Relaxed structures from a DFT study of BF3 adsorbed on hydroxylated rutile SnO2(110), with 4.7 terminal OH and 4.7 bridging OH per nm²

They can include metastable forms and reference structures, such as a clean host or a free molecule. Learned potentials proposed many of the starting structures, and made any amorphous part.

A slab (BF3H24O108Sn48), relaxed in r2SCAN+rVV10 with the first 90 atoms held:
184
Lattice="11.7086 0 0 4.0184 10.9974 0 0 0 32" pbc="T T F"
H 0.828 0.143 5.003
H 3.453 1.976 5.006
H 6.062 3.806 5
H 8.692 5.643 5.003
H 11.317 7.475 5.007
H 13.927 9.304 5.001
O 2.922 1.295 5.444
O 5.537 3.125 5.444
O 8.164 4.962 5.444
O 10.786 6.794 5.445
O 13.402 8.622 5.445
O 4.319 10.459 5.444
H 6.565 1.755 5.693
H 9.187 3.588 5.692
H 11.807 5.422 5.694
H 2.718 7.256 5.695
H 5.341 9.089 5.694
H 7.963 10.921 5.693
O 7.095 1.01 6.107
O 9.716 2.843 6.107
O 12.337 4.676 6.109
O 3.249 6.51 6.108
O 5.871 8.343 6.108
O 8.492 10.176 6.108
O 9.669 0.12 7.24
O 12.29 1.953 7.241
O 3.202 3.786 7.242
O 5.824 5.619 7.24
O 8.445 7.452 7.241
O 11.066 9.284 7.242
Sn 2.659 1.777 7.392
Sn 5.279 3.61 7.392
Sn 7.901 5.443 7.391
Sn 10.522 7.275 7.392
Sn 13.143 9.109 7.392
Sn 4.056 10.942 7.392
Sn 8.5 1.793 7.465
Sn 11.122 3.626 7.466
Sn 2.034 5.459 7.466
Sn 4.655 7.292 7.465
Sn 7.277 9.125 7.465
Sn 9.898 10.958 7.466
O 4.719 1.633 7.638
O 7.339 3.466 7.635
O 9.961 5.299 7.638
O 12.582 7.132 7.638
O 3.494 8.965 7.635
O 6.116 10.798 7.637
O 7.262 0.776 8.745
O 9.883 2.609 8.745
O 12.504 4.442 8.746
O 3.417 6.274 8.745
O 6.038 8.107 8.745
O 8.659 9.94 8.746
O 11.658 0.071 9.449
O 2.571 1.904 9.449
O 5.192 3.738 9.449
O 7.813 5.571 9.449
O 10.434 7.403 9.45
O 13.056 9.236 9.45
Sn 1.314 0.911 10.747
O 5.114 1.058 10.712
Sn 3.936 2.744 10.747
O 7.735 2.891 10.712
Sn 6.556 4.577 10.747
O 10.356 4.724 10.713
Sn 9.178 6.41 10.747
O 12.977 6.557 10.713
Sn 11.799 8.243 10.747
O 3.89 8.39 10.713
Sn 14.42 10.076 10.748
O 6.511 10.223 10.714
Sn 7.173 0.904 10.802
Sn 9.794 2.737 10.802
Sn 12.415 4.57 10.802
Sn 3.328 6.403 10.802
Sn 5.949 8.236 10.802
Sn 8.57 10.069 10.803
O 9.226 0.759 10.857
O 11.847 2.592 10.857
O 2.76 4.425 10.857
O 5.381 6.258 10.858
O 8.002 8.091 10.858
O 10.623 9.924 10.857
O 2.657 1.782 12.054
O 5.278 3.615 12.054
O 7.899 5.448 12.054
O 10.52 7.28 12.055
O 13.141 9.114 12.055
O 4.054 10.947 12.054
O 7.123 0.969 12.848
O 9.748 2.806 12.847
O 12.365 4.637 12.846
O 3.28 6.472 12.845
O 5.902 8.307 12.846
O 8.526 10.138 12.852
O 5.798 5.665 14.047
O 8.419 7.496 14.044
Sn 11.699 0.017 14.105
O 9.647 0.161 14.054
Sn 2.608 1.849 14.101
O 12.265 1.995 14.052
Sn 5.23 3.683 14.097
O 3.174 3.829 14.051
Sn 7.853 5.517 14.1
Sn 13.706 5.51 14.146
Sn 4.625 7.345 14.146
Sn 10.471 7.348 14.102
Sn 7.246 9.176 14.149
Sn 13.093 9.183 14.101
O 11.037 9.328 14.06
Sn 5.841 0.012 14.169
O 4.665 1.696 14.177
Sn 8.467 1.844 14.15
O 7.289 3.532 14.185
Sn 11.089 3.677 14.159
O 9.911 5.362 14.183
O 12.53 7.197 14.185
O 3.446 9.028 14.188
O 6.066 10.86 14.191
O 7.216 0.848 15.444
O 9.836 2.678 15.447
O 3.354 6.369 15.44
O 12.453 4.529 15.452
O 5.982 8.202 15.451
O 8.58 10.019 15.471
O 5.143 3.801 16.144
O 11.637 0.117 16.17
O 2.53 1.943 16.161
O 7.77 5.653 16.153
O 10.386 7.466 16.16
O 13.03 9.283 16.161
O 5.067 1.119 17.208
O 7.697 2.949 17.242
O 10.305 4.782 17.259
O 12.943 6.622 17.293
O 3.867 8.457 17.329
Sn 3.912 2.784 17.432
Sn 6.535 4.609 17.419
Sn 9.15 6.451 17.45
Sn 11.768 8.287 17.436
Sn 14.39 10.124 17.442
O 6.438 10.244 17.44
Sn 1.285 0.965 17.459
Sn 7.121 0.977 17.501
Sn 9.752 2.8 17.507
Sn 12.364 4.644 17.515
Sn 3.284 6.457 17.485
Sn 5.916 8.266 17.503
Sn 8.531 10.146 17.54
O 9.192 0.793 17.63
O 11.831 2.645 17.629
O 2.737 4.46 17.646
O 5.355 6.274 17.57
O 10.611 9.959 17.626
O 7.975 8.131 17.69
O 11.674 0.051 18.784
O 2.696 1.753 18.798
O 5.318 3.573 18.779
O 7.922 5.401 18.786
O 10.559 7.24 18.794
O 13.171 9.082 18.802
H 3.23 1.027 19.241
H 5.854 2.824 19.194
H 8.447 4.662 19.215
H 11.087 6.495 19.218
H 13.687 8.362 19.246
O 6.837 1.462 19.437
O 9.497 3.285 19.449
O 8.438 10.762 19.448
O 12.098 5.121 19.456
O 3.147 6.942 19.454
O 5.546 8.177 19.563
H 4.429 10.635 19.562
H 4.718 7.651 19.715
H 6.226 0.812 19.824
H 8.997 2.6 19.916
H 11.568 4.443 19.9
H 2.771 6.238 19.998
H 8.128 10.08 20.071
F 5.598 10.274 20.642
B 5.953 8.905 20.819
F 7.331 8.821 20.949
F 5.268 8.352 21.855

A slab (BF3H24O108Sn48), relaxed in r2SCAN+rVV10 with the first 90 atoms held:
184
Lattice="11.7086 0 0 4.0184 10.9974 0 0 0 32" pbc="T T F"
H 0.828 0.143 5.003
H 3.453 1.976 5.006
H 6.062 3.806 5
H 8.692 5.643 5.003
H 11.317 7.475 5.007
H 13.927 9.304 5.001
O 2.922 1.295 5.444
O 5.537 3.125 5.444
O 8.164 4.962 5.444
O 10.786 6.794 5.445
O 13.402 8.622 5.445
O 4.319 10.459 5.444
H 6.565 1.755 5.693
H 9.187 3.588 5.692
H 11.807 5.422 5.694
H 2.718 7.256 5.695
H 5.341 9.089 5.694
H 7.963 10.921 5.693
O 7.095 1.01 6.107
O 9.716 2.843 6.107
O 12.337 4.676 6.109
O 3.249 6.51 6.108
O 5.871 8.343 6.108
O 8.492 10.176 6.108
O 9.669 0.12 7.24
O 12.29 1.953 7.241
O 3.202 3.786 7.242
O 5.824 5.619 7.24
O 8.445 7.452 7.241
O 11.066 9.284 7.242
Sn 2.659 1.777 7.392
Sn 5.279 3.61 7.392
Sn 7.901 5.443 7.391
Sn 10.522 7.275 7.392
Sn 13.143 9.109 7.392
Sn 4.056 10.942 7.392
Sn 8.5 1.793 7.465
Sn 11.122 3.626 7.466
Sn 2.034 5.459 7.466
Sn 4.655 7.292 7.465
Sn 7.277 9.125 7.465
Sn 9.898 10.958 7.466
O 4.719 1.633 7.638
O 7.339 3.466 7.635
O 9.961 5.299 7.638
O 12.582 7.132 7.638
O 3.494 8.965 7.635
O 6.116 10.798 7.637
O 7.262 0.776 8.745
O 9.883 2.609 8.745
O 12.504 4.442 8.746
O 3.417 6.274 8.745
O 6.038 8.107 8.745
O 8.659 9.94 8.746
O 11.658 0.071 9.449
O 2.571 1.904 9.449
O 5.192 3.738 9.449
O 7.813 5.571 9.449
O 10.434 7.403 9.45
O 13.056 9.236 9.45
Sn 1.314 0.911 10.747
O 5.114 1.058 10.712
Sn 3.936 2.744 10.747
O 7.735 2.891 10.712
Sn 6.556 4.577 10.747
O 10.356 4.724 10.713
Sn 9.178 6.41 10.747
O 12.977 6.557 10.713
Sn 11.799 8.243 10.747
O 3.89 8.39 10.713
Sn 14.42 10.076 10.748
O 6.511 10.223 10.714
Sn 7.173 0.904 10.802
Sn 9.794 2.737 10.802
Sn 12.415 4.57 10.802
Sn 3.328 6.403 10.802
Sn 5.949 8.236 10.802
Sn 8.57 10.069 10.803
O 9.226 0.759 10.857
O 11.847 2.592 10.857
O 2.76 4.425 10.857
O 5.381 6.258 10.858
O 8.002 8.091 10.858
O 10.623 9.924 10.857
O 2.657 1.782 12.054
O 5.278 3.615 12.054
O 7.899 5.448 12.054
O 10.52 7.28 12.055
O 13.141 9.114 12.055
O 4.054 10.947 12.054
O 7.126 0.973 12.845
O 9.748 2.808 12.846
O 3.278 6.468 12.848
O 5.903 8.305 12.847
O 8.521 10.136 12.847
O 12.372 4.639 12.851
O 9.644 0.167 14.047
O 12.265 1.998 14.043
Sn 5.843 0.012 14.147
Sn 11.699 0.018 14.1
Sn 2.609 1.85 14.102
Sn 8.47 1.847 14.147
Sn 5.23 3.684 14.101
Sn 11.092 3.678 14.149
O 3.175 3.829 14.06
Sn 7.854 5.516 14.105
O 5.803 5.66 14.054
Sn 10.473 7.348 14.102
O 8.421 7.494 14.052
Sn 13.094 9.182 14.097
O 11.038 9.328 14.052
O 4.667 1.699 14.185
O 7.292 3.53 14.187
O 9.911 5.361 14.192
Sn 13.705 5.511 14.169
O 12.53 7.195 14.178
Sn 4.623 7.343 14.15
O 3.445 9.031 14.185
Sn 7.244 9.176 14.159
O 6.066 10.862 14.183
O 7.2 0.87 15.44
O 3.372 6.346 15.444
O 5.992 8.177 15.447
O 9.828 2.703 15.451
O 12.427 4.521 15.471
O 8.608 10.029 15.452
O 13.007 9.3 16.144
O 11.616 0.155 16.153
O 2.523 1.968 16.16
O 5.168 3.785 16.16
O 7.793 5.616 16.17
O 10.394 7.442 16.162
O 12.931 6.618 17.208
O 3.852 8.448 17.242
O 5.081 1.124 17.293
O 7.713 2.958 17.329
O 6.461 10.281 17.259
Sn 1.288 0.953 17.45
Sn 3.905 2.789 17.436
Sn 6.528 4.626 17.442
O 10.284 4.746 17.44
Sn 11.777 8.283 17.433
Sn 14.4 10.108 17.419
Sn 7.13 0.96 17.486
Sn 9.762 2.768 17.503
Sn 12.377 4.647 17.54
Sn 3.277 6.476 17.501
Sn 9.149 6.464 17.46
Sn 5.908 8.299 17.507
Sn 8.52 10.143 17.515
O 9.201 0.776 17.57
O 2.749 4.461 17.626
O 5.348 6.292 17.631
O 7.987 8.144 17.63
O 10.602 9.959 17.646
O 11.821 2.633 17.69
O 2.697 1.741 18.794
O 5.308 3.584 18.802
O 7.83 5.55 18.784
O 10.561 7.252 18.799
O 13.183 9.071 18.779
O 4.079 10.9 18.786
H 3.225 0.997 19.217
H 5.823 2.864 19.247
H 11.096 6.527 19.242
H 13.72 8.322 19.194
H 4.604 10.161 19.215
O 12.284 5.262 19.448
O 2.992 6.962 19.436
O 5.651 8.784 19.45
O 6.994 1.444 19.455
O 8.253 10.621 19.457
O 9.391 2.68 19.563
H 8.274 5.136 19.561
H 8.563 2.154 19.716
H 2.383 6.311 19.825
H 5.15 8.1 19.915
H 7.723 9.943 19.901
H 6.618 0.741 20
H 11.973 4.58 20.071
F 9.443 4.777 20.642
B 9.797 3.408 20.819
F 11.175 3.321 20.949
F 9.11 2.856 21.854

A slab (BF3H24O108Sn48), relaxed in r2SCAN+rVV10 with the first 90 atoms held:
184
Lattice="11.7086 0 0 4.0184 10.9974 0 0 0 32" pbc="T T F"
H 0.828 0.143 5.003
H 3.453 1.976 5.006
H 6.062 3.806 5
H 8.692 5.643 5.003
H 11.317 7.475 5.007
H 13.927 9.304 5.001
O 2.922 1.295 5.444
O 5.537 3.125 5.444
O 8.164 4.962 5.444
O 10.786 6.794 5.445
O 13.402 8.622 5.445
O 4.319 10.459 5.444
H 6.565 1.755 5.693
H 9.187 3.588 5.692
H 11.807 5.422 5.694
H 2.718 7.256 5.695
H 5.341 9.089 5.694
H 7.963 10.921 5.693
O 7.095 1.01 6.107
O 9.716 2.843 6.107
O 12.337 4.676 6.109
O 3.249 6.51 6.108
O 5.871 8.343 6.108
O 8.492 10.176 6.108
O 9.669 0.12 7.24
O 12.29 1.953 7.241
O 3.202 3.786 7.242
O 5.824 5.619 7.24
O 8.445 7.452 7.241
O 11.066 9.284 7.242
Sn 2.659 1.777 7.392
Sn 5.279 3.61 7.392
Sn 7.901 5.443 7.391
Sn 10.522 7.275 7.392
Sn 13.143 9.109 7.392
Sn 4.056 10.942 7.392
Sn 8.5 1.793 7.465
Sn 11.122 3.626 7.466
Sn 2.034 5.459 7.466
Sn 4.655 7.292 7.465
Sn 7.277 9.125 7.465
Sn 9.898 10.958 7.466
O 4.719 1.633 7.638
O 7.339 3.466 7.635
O 9.961 5.299 7.638
O 12.582 7.132 7.638
O 3.494 8.965 7.635
O 6.116 10.798 7.637
O 7.262 0.776 8.745
O 9.883 2.609 8.745
O 12.504 4.442 8.746
O 3.417 6.274 8.745
O 6.038 8.107 8.745
O 8.659 9.94 8.746
O 11.658 0.071 9.449
O 2.571 1.904 9.449
O 5.192 3.738 9.449
O 7.813 5.571 9.449
O 10.434 7.403 9.45
O 13.056 9.236 9.45
Sn 1.314 0.911 10.747
O 5.114 1.058 10.712
Sn 3.936 2.744 10.747
O 7.735 2.891 10.712
Sn 6.556 4.577 10.747
O 10.356 4.724 10.713
Sn 9.178 6.41 10.747
O 12.977 6.557 10.713
Sn 11.799 8.243 10.747
O 3.89 8.39 10.713
Sn 14.42 10.076 10.748
O 6.511 10.223 10.714
Sn 7.173 0.904 10.802
Sn 9.794 2.737 10.802
Sn 12.415 4.57 10.802
Sn 3.328 6.403 10.802
Sn 5.949 8.236 10.802
Sn 8.57 10.069 10.803
O 9.226 0.759 10.857
O 11.847 2.592 10.857
O 2.76 4.425 10.857
O 5.381 6.258 10.858
O 8.002 8.091 10.858
O 10.623 9.924 10.857
O 2.657 1.782 12.054
O 5.278 3.615 12.054
O 7.899 5.448 12.054
O 10.52 7.28 12.055
O 13.141 9.114 12.055
O 4.054 10.947 12.054
O 7.125 0.972 12.842
O 9.755 2.808 12.848
O 12.366 4.636 12.85
O 3.281 6.472 12.847
O 5.9 8.304 12.848
O 8.52 10.134 12.846
O 9.642 0.165 14.043
O 11.039 9.33 14.047
Sn 5.843 0.01 14.142
Sn 11.696 0.017 14.101
Sn 8.472 1.847 14.135
Sn 2.61 1.851 14.102
O 12.262 1.997 14.06
Sn 5.232 3.682 14.103
O 3.179 3.827 14.052
Sn 7.85 5.515 14.104
O 5.799 5.662 14.052
Sn 10.473 7.348 14.099
O 8.418 7.494 14.057
Sn 13.094 9.182 14.101
O 4.67 1.694 14.18
O 7.291 3.527 14.184
Sn 11.086 3.679 14.169
O 9.908 5.362 14.183
Sn 13.71 5.51 14.154
O 12.531 7.198 14.188
Sn 4.623 7.344 14.162
O 3.443 9.029 14.182
Sn 7.241 9.176 14.154
O 6.064 10.863 14.189
O 7.207 0.869 15.434
O 3.366 6.345 15.448
O 9.804 2.685 15.464
O 12.45 4.524 15.453
O 5.988 8.199 15.454
O 8.601 10.035 15.451
O 11.607 0.137 16.157
O 2.547 1.954 16.161
O 5.174 3.771 16.157
O 7.774 5.603 16.165
O 10.389 7.465 16.151
O 13.006 9.318 16.155
O 10.296 4.775 17.243
O 3.838 8.45 17.234
O 5.091 1.126 17.332
O 12.94 6.619 17.267
O 6.483 10.291 17.311
Sn 1.282 0.953 17.433
Sn 3.904 2.803 17.448
O 7.671 2.913 17.425
Sn 9.15 6.451 17.435
Sn 11.777 8.276 17.43
Sn 14.393 10.11 17.444
Sn 7.134 0.943 17.468
Sn 9.755 2.803 17.528
Sn 6.516 4.626 17.459
Sn 12.362 4.644 17.515
Sn 3.29 6.469 17.512
Sn 5.898 8.31 17.518
Sn 8.53 10.13 17.508
O 11.827 2.625 17.619
O 2.719 4.471 17.635
O 5.367 6.313 17.608
O 10.612 9.954 17.597
O 9.192 0.791 17.693
O 7.982 8.129 17.652
O 5.242 3.662 18.745
O 2.643 1.789 18.784
O 7.918 5.437 18.799
O 10.556 7.238 18.786
O 13.169 9.067 18.795
O 4.088 10.9 18.793
H 11.088 6.484 19.199
H 13.689 8.33 19.231
H 4.62 10.147 19.206
H 3.152 1.168 19.347
H 8.403 4.726 19.29
O 12.045 5.113 19.447
O 3.099 7.015 19.443
O 9.641 3.328 19.475
O 5.603 8.779 19.455
O 8.472 10.599 19.479
O 6.844 0.899 19.598
H 5.984 0.42 19.769
H 11.446 4.45 19.827
H 5.042 8.099 19.861
H 6.785 1.787 20.032
H 2.893 6.278 20.032
H 8.11 9.893 20.029
H 9.362 2.623 20.069
B 5.309 3.619 20.236
F 6.679 3.327 20.552
F 4.53 2.558 20.667
F 4.939 4.823 20.768
